Relaxed surfaces of MgLuSn2Au2 (P-4m2)

Miller indices refer to the conventional cell with roughly a = 4.6 Å, c = 6.5 Å. A slab's termination, or an adsorbate's site, needn't be the most stable one. Unless it was free, the lattice is the bulk crystal's, which may come from another functional.

A (100) slab (6 Au, 3 Lu, 3 Mg and 6 Sn atoms), relaxed in r2SCAN with the first 6 atoms held:
18
Lattice="4.6159 0 0 0 6.5597 0 0 0 26.7798" pbc="T T F"
Sn 2.308 0 12.236
Lu 2.308 3.28 12.236
Au 0 4.971 12.236
Mg 0 0 14.544
Au 2.308 1.589 14.544
Sn 0 3.28 14.544
Sn 2.308 0.163 7.386
Lu 2.308 3.385 7.672
Au 0 5.133 7.796
Au 2.308 1.613 9.914
Sn 0 3.305 9.901
Mg 0 0.099 10.021
Sn 2.308 6.546 16.831
Lu 2.308 3.281 16.874
Au 0 4.941 16.871
Mg 0 0.233 18.875
Au 2.308 1.748 19.128
Sn 0 3.333 19.356

A (100) slab (12 Au, 6 Lu, 6 Mg and 12 Sn atoms), relaxed in r2SCAN:
36
Lattice="4.6159 0 0 0 13.1193 0 0 0 29.0878" pbc="T T F"
Sn 0 3.25 7.592
Au 2.308 1.726 7.757
Mg 0 0.269 8.097
Sn 2.308 6.664 9.749
Au 0 5.043 9.848
Lu 2.308 9.724 9.936
Lu 2.308 3.392 9.952
Au 0 11.44 10.006
Sn 2.308 13.001 9.952
Mg 0 6.548 12.136
Au 2.308 1.531 12.225
Sn 0 3.243 12.194
Sn 0 9.792 12.25
Au 2.308 8.125 12.253
Mg 0 13.093 12.352
Lu 2.308 3.233 14.492
Au 0 4.924 14.48
Sn 2.308 6.514 14.524
Lu 2.308 9.792 14.596
Au 0 11.483 14.607
Sn 2.308 13.073 14.564
Mg 0 6.533 16.736
Au 2.308 1.566 16.835
Sn 0 3.232 16.838
Au 2.308 8.091 16.863
Sn 0 9.803 16.894
Mg 0 13.107 16.952
Au 0 4.881 19.082
Sn 2.308 6.441 19.136
Lu 2.308 9.952 19.135
Lu 2.308 3.165 19.152
Au 0 11.602 19.24
Sn 2.308 0.104 19.338
Mg 0 6.829 20.99
Au 2.308 8.286 21.331
Sn 0 9.809 21.495

A (101) slab (8 Au, 4 Lu, 4 Mg and 8 Sn atoms), relaxed in r2SCAN with the first 12 atoms held:
24
Lattice="4.6159 0 0 0 8.021 0 0 0 28.4524" pbc="T T F"
Lu 2.308 1.354 11.395
Mg 0 5.365 11.395
Au 2.308 6.664 12.309
Au 0 2.737 12.368
Sn 0 0.026 13.282
Sn 2.308 4.036 13.282
Mg 0 2.708 15.17
Lu 2.308 6.719 15.17
Au 0 0.081 16.143
Au 2.308 4.008 16.084
Sn 2.308 1.38 17.057
Sn 0 5.39 17.057
Lu 2.308 4.021 7.707
Mg 0 7.956 7.924
Au 2.308 1.293 8.547
Au 0 5.341 8.537
Sn 0 2.679 9.46
Sn 2.308 6.635 9.512
Mg 0 0.063 18.955
Lu 2.308 4.074 18.95
Au 2.308 1.374 19.933
Au 0 5.455 19.888
Sn 0 2.712 20.625
Sn 2.308 6.781 20.627

A (001) slab (8 Au, 4 Lu, 4 Mg and 8 Sn atoms), relaxed in r2SCAN with the first 10 atoms held:
24
Lattice="6.5279 0 0 0 6.5279 0 0 0 28.3593" pbc="T T F"
Sn 0 0 12.489
Lu 3.264 0 12.489
Lu 0 3.264 12.489
Sn 3.264 3.264 12.489
Au 4.896 1.632 14.18
Au 1.632 4.896 14.18
Mg 0 0 15.768
Sn 3.264 0 15.768
Sn 0 3.264 15.768
Mg 3.264 3.264 15.768
Au 4.896 1.632 8.087
Sn 0.12 3.384 9.109
Sn 3.144 6.408 9.109
Mg 3.205 3.323 9.357
Mg 0.059 6.469 9.357
Au 1.632 1.632 10.797
Au 4.896 4.896 10.797
Au 1.632 1.632 17.338
Au 4.896 4.896 17.338
Lu 3.374 0.11 19.002
Lu 6.418 3.154 19.002
Sn 6.458 0.07 19.142
Sn 3.334 3.194 19.142
Au 1.632 4.896 20.361

A (110) slab (10 Au, 5 Lu, 5 Mg and 10 Sn atoms), relaxed in r2SCAN:
30
Lattice="6.5597 0 0 0 6.5279 0 0 0 31.5598" pbc="T T F"
Au 5.009 1.705 8.068
Sn 3.163 3.354 9.141
Sn 0.101 6.401 9.138
Lu 3.219 6.452 9.227
Mg 0.101 3.353 9.511
Au 1.638 1.608 10.889
Au 4.961 4.934 10.897
Mg 0.009 0.011 12.48
Lu 3.286 3.259 12.506
Sn 6.554 3.25 12.548
Sn 3.282 6.518 12.513
Au 4.964 1.614 14.148
Au 1.591 4.893 14.14
Mg 0 3.255 15.78
Sn 3.28 3.253 15.78
Sn 0 6.516 15.78
Lu 3.28 6.511 15.78
Au 1.596 1.614 17.412
Au 4.969 4.893 17.42
Sn 0.006 3.25 19.011
Sn 3.278 6.518 19.046
Mg 6.55 0.011 19.08
Lu 3.274 3.259 19.054
Au 4.922 1.608 20.671
Au 1.598 4.934 20.663
Mg 6.458 3.353 22.049
Lu 3.341 6.452 22.333
Sn 3.396 3.354 22.419
Sn 6.459 6.401 22.422
Au 1.551 1.705 23.492

A (112) slab (10 Au, 5 Lu, 5 Mg and 10 Sn atoms), relaxed in r2SCAN:
30
Lattice="6.5279 0 0 0 9.2543 0 0 0 24.5664" pbc="T T F"
Sn 6.45 2.329 7.384
Sn 0.032 6.938 7.552
Au 1.58 0.012 7.702
Lu 3.271 2.357 7.67
Au 1.489 4.615 7.793
Mg 3.082 6.928 7.932
Au 4.987 6.923 9.909
Sn 3.332 0.034 9.969
Lu 0.05 0.063 9.968
Au 4.919 2.365 9.977
Sn 3.296 4.639 9.959
Mg 6.514 4.595 10.034
Au 1.689 4.628 12.249
Au 1.689 0.066 12.318
Sn 0.024 2.347 12.283
Mg 3.302 2.347 12.283
Sn 0.071 6.974 12.283
Lu 3.35 6.974 12.283
Mg 6.514 0.099 14.532
Sn 3.296 0.055 14.607
Au 4.919 2.329 14.589
Lu 0.05 4.632 14.599
Sn 3.332 4.66 14.597
Au 4.987 7.026 14.657
Mg 3.082 7.021 16.634
Au 1.489 0.08 16.773
Lu 3.271 2.337 16.896
Au 1.58 4.682 16.864
Sn 0.032 7.01 17.015
Sn 6.45 2.366 17.183

A (103) slab (12 Au, 6 Lu, 6 Mg and 12 Sn atoms), relaxed in r2SCAN with the first 14 atoms held:
36
Lattice="4.6159 0 0 0 15.3229 0 0 0 28.5322" pbc="T T F"
Sn 0 4.212 12.56
Sn 2.308 11.874 12.56
Au 2.308 14.64 13.008
Au 0 7.022 13.1
Lu 2.308 2.126 13.548
Mg 0 9.788 13.548
Sn 0 0.041 14.536
Sn 2.308 7.702 14.536
Au 2.308 10.468 14.984
Au 0 2.85 15.076
Mg 0 5.616 15.524
Lu 2.308 13.278 15.524
Sn 2.308 3.531 16.512
Sn 0 11.192 16.512
Sn 0 11.981 8.281
Au 0 14.893 9.404
Lu 2.308 10.007 9.623
Lu 2.308 13.193 9.698
Mg 0 2.559 9.978
Sn 2.308 0.778 10.496
Sn 0 8.284 10.562
Au 2.308 3.53 11.072
Au 0 11.19 11.072
Lu 2.308 6.419 11.494
Mg 0 13.844 11.905
Au 2.308 6.256 17.006
Au 0 13.977 17.054
Mg 0 1.353 17.349
Lu 2.308 9.09 17.499
Sn 0 7.036 18.305
Au 2.308 1.926 18.628
Sn 2.308 14.602 18.613
Au 0 9.749 19.015
Mg 0 12.421 19.349
Sn 2.308 10.278 20.523
Au 2.308 12.903 20.683

A (201) slab (10 Au, 5 Lu, 5 Mg and 10 Sn atoms), relaxed in r2SCAN with the first 10 atoms held:
30
Lattice="4.6159 0 0 0 13.9077 0 0 0 26.1257" pbc="T T F"
Au 2.308 6.155 11.413
Lu 2.308 0.796 11.974
Sn 0 7.75 11.974
Au 0 2.391 12.536
Sn 2.308 3.89 13.063
Mg 0 10.844 13.063
Au 2.308 12.342 13.59
Sn 0 0.03 14.151
Lu 2.308 6.984 14.151
Au 0 8.579 14.713
Lu 2.308 2.591 7.923
Au 0 4.098 8.408
Sn 2.308 5.665 8.519
Mg 0 12.424 9.088
Au 2.308 0.011 9.252
Sn 0 1.584 9.759
Lu 2.308 8.479 9.755
Au 0 10.024 10.353
Sn 2.308 11.545 10.889
Mg 0 4.728 11.017
Sn 2.308 10.065 15.207
Mg 0 3.246 15.27
Au 2.308 4.711 15.856
Lu 2.308 13.193 16.341
Sn 0 6.269 16.457
Au 0 0.885 16.858
Sn 2.308 2.363 17.232
Mg 0 9.268 17.341
Au 2.308 10.842 17.874
Sn 0 12.227 18.357

A (113) slab (24 Au, 12 Lu, 12 Mg and 24 Sn atoms), relaxed in r2SCAN:
72
Lattice="6.5279 0 0 0 23.572 0 0 0 26.1396" pbc="T T F"
Sn 6.333 1.945 7.534
Lu 3.074 1.734 7.819
Au 1.448 4.064 8.306
Sn 3.199 18.337 8.287
Au 4.815 16.221 8.365
Sn 6.503 6.374 8.458
Mg 6.523 18.27 8.708
Mg 3.078 6.261 8.854
Au 4.927 20.436 8.99
Au 1.566 8.576 9.096
Sn 6.458 10.906 9.23
Sn 3.289 22.663 9.307
Lu 0.128 22.837 9.305
Lu 3.308 10.855 9.511
Au 4.898 1.385 9.985
Au 1.55 13.067 9.982
Sn 0.077 15.375 10.206
Sn 3.278 3.645 10.407
Mg 3.202 15.383 10.377
Mg 6.483 3.57 10.478
Au 1.717 17.691 10.692
Au 4.989 5.878 10.8
Lu 3.317 20.025 11.201
Sn 0.085 20.053 11.231
Sn 3.331 8.171 11.329
Lu 0.055 8.198 11.353
Au 1.664 22.309 11.699
Au 4.928 10.466 11.798
Sn 3.311 12.749 12.09
Sn 0.025 0.919 12.204
Mg 3.305 0.884 12.168
Mg 6.506 12.654 12.16
Au 4.989 14.983 12.485
Au 1.688 3.161 12.64
Lu 0.092 17.278 12.995
Sn 3.352 17.274 12.992
Sn 0.088 5.465 13.148
Lu 3.356 5.461 13.145
Au 4.952 19.577 13.5
Au 1.725 7.756 13.654
Sn 3.289 21.819 13.935
Sn 0.047 9.989 14.049
Mg 3.242 10.085 13.979
Mg 0.042 21.854 13.971
Au 1.664 12.272 14.342
Au 4.928 0.43 14.441
Lu 3.319 14.541 14.787
Sn 0.067 14.568 14.81
Lu 0.053 2.713 14.939
Sn 3.349 2.686 14.909
Au 1.725 16.86 15.34
Au 4.981 5.048 15.448
Sn 0.014 19.093 15.733
Mg 3.219 19.169 15.662
Mg 6.466 7.356 15.763
Sn 3.341 7.364 15.934
Au 4.813 9.671 16.158
Au 1.634 21.353 16.155
Lu 0.044 11.883 16.629
Sn 0.025 0.076 16.833
Lu 3.391 23.473 16.834
Sn 3.195 11.832 16.91
Au 4.83 14.162 17.043
Au 1.663 2.303 17.15
Mg 6.342 16.478 17.286
Mg 3.259 4.469 17.432
Sn 3.239 16.365 17.681
Au 1.551 6.518 17.775
Au 4.712 18.675 17.833
Sn 6.463 4.401 17.853
Lu 6.338 21.004 18.321
Sn 3.069 20.793 18.606

A (111) slab (10 Au, 5 Lu, 5 Mg and 10 Sn atoms), relaxed in r2SCAN with the first 12 atoms held:
30
Lattice="6.5279 0 0 3.264 7.3268 0 0 0 29.0976" pbc="T T F"
Sn 3.264 1.482 12.003
Lu 6.528 1.482 12.003
Au 8.16 6.568 12.711
Mg 3.264 4.419 13.464
Sn 6.528 4.419 13.464
Au 1.632 2.269 14.218
Lu 3.264 0.028 14.925
Sn 6.528 0.028 14.925
Au 4.896 5.114 15.633
Sn 3.264 2.965 16.387
Mg 6.528 2.965 16.387
Au 4.896 0.815 17.14
Sn 6.479 7.29 7.611
Mg 6.084 0.258 8.108
Au 7.988 5.22 8.54
Lu 3.303 2.896 8.979
Sn 6.484 3.003 8.998
Au 1.64 0.723 9.789
Sn 3.256 5.826 10.56
Mg 6.426 5.904 10.64
Au 4.874 3.679 11.291
Sn 6.53 5.91 17.844
Lu 3.24 5.876 17.864
Au 8.111 3.666 18.547
Mg 3.099 1.475 19.136
Sn 6.483 1.461 19.425
Au 4.827 6.616 19.996
Lu 6.509 4.429 20.72
Sn 3.05 4.698 21.043
Au 4.593 2.488 21.155

A (210) slab (20 Au, 10 Lu, 10 Mg and 20 Sn atoms), relaxed in r2SCAN:
60
Lattice="10.3215 0 0 0 13.1193 0 0 0 25.5615" pbc="T T F"
Sn 0.443 10.506 7.871
Au 4.821 1.279 8.119
Mg 0.435 5.715 8.465
Sn 3.154 6.556 8.476
Lu 3.311 9.671 8.619
Sn 2.659 12.85 8.564
Lu 3.06 3.368 8.685
Au 8.34 11.434 8.753
Au 8.128 5.037 8.929
Sn 6.176 3.231 9.53
Sn 6.216 9.826 9.528
Au 1.07 8.24 9.642
Mg 5.976 6.736 9.783
Au 1.175 1.636 9.859
Mg 6.305 12.94 9.922
Sn 9.372 0.076 10.655
Lu 9.304 3.3 10.715
Au 4.135 4.987 10.722
Au 4.118 11.5 10.699
Sn 9.296 6.727 10.785
Lu 9.282 9.889 10.755
Au 7.242 1.629 11.747
Mg 2.107 6.625 11.694
Sn 2.072 3.386 11.764
Au 7.175 8.24 11.759
Sn 2.047 9.861 11.754
Mg 2.165 13.1 11.802
Sn 5.165 0.025 12.766
Lu 5.204 3.331 12.771
Au 10.315 5.048 12.772
Sn 5.156 6.585 12.796
Lu 5.117 9.891 12.79
Au 0.007 11.608 12.789
Au 3.147 1.68 13.802
Sn 8.275 3.301 13.807
Mg 8.157 6.54 13.76
Au 3.08 8.189 13.815
Sn 8.25 9.946 13.798
Mg 8.214 0.065 13.868
Sn 1.025 0.167 14.777
Lu 1.04 3.329 14.807
Lu 1.017 9.86 14.846
Au 6.187 11.547 14.839
Au 6.203 4.94 14.862
Sn 0.949 6.636 14.906
Mg 4.016 6.381 15.64
Au 9.146 8.196 15.703
Mg 4.345 0.176 15.779
Au 9.251 1.68 15.92
Sn 4.106 3.266 16.033
Sn 4.146 9.79 16.031
Au 2.194 11.596 16.632
Au 1.982 4.874 16.808
Lu 7.011 3.112 16.943
Lu 7.261 9.927 16.876
Sn 7.663 6.29 16.998
Mg 9.886 12.274 17.097
Sn 7.167 13.116 17.085
Au 5.5 7.838 17.443
Sn 9.879 3.947 17.691

A (211) slab (12 Au, 6 Lu, 6 Mg and 12 Sn atoms), relaxed in r2SCAN with the first 16 atoms held:
36
Lattice="8.021 0 0 -2.7082 8.8492 0 0 0 26.5777" pbc="T T F"
Au 2.628 3.238 11.051
Au 1.357 7.612 11.081
Mg 0 2.408 11.558
Lu -1.354 6.832 11.558
Sn 2.682 0.797 12.543
Sn 1.328 5.222 12.543
Au 7.992 0.017 13.02
Au -1.299 4.392 13.05
Lu 4.01 3.612 13.527
Mg 2.656 8.036 13.527
Sn 6.693 2.001 14.512
Sn 5.339 6.426 14.512
Au 4.065 1.171 15.019
Au 2.628 5.646 14.989
Lu 1.354 0.391 15.496
Mg 0 4.816 15.496
Lu -0.828 4.578 8.016
Mg 0.619 0.166 8.431
Sn 1.522 2.877 8.446
Sn 0.194 7.284 8.464
Au 6.778 2.019 9.2
Au 5.317 6.442 9.151
Lu 3.94 1.17 9.462
Mg 2.564 5.608 9.605
Sn 5.287 3.985 10.502
Sn 3.91 8.434 10.556
Sn 2.633 3.185 16.539
Sn 1.249 7.602 16.52
Au 0.024 2.431 17.043
Au -1.363 6.783 16.998
Mg 5.499 1.614 17.228
Lu 3.994 6.005 17.475
Sn 0.13 0.033 18.521
Sn -1.161 4.445 18.499
Au 4.335 3.54 18.699
Au 2.835 8.211 18.693
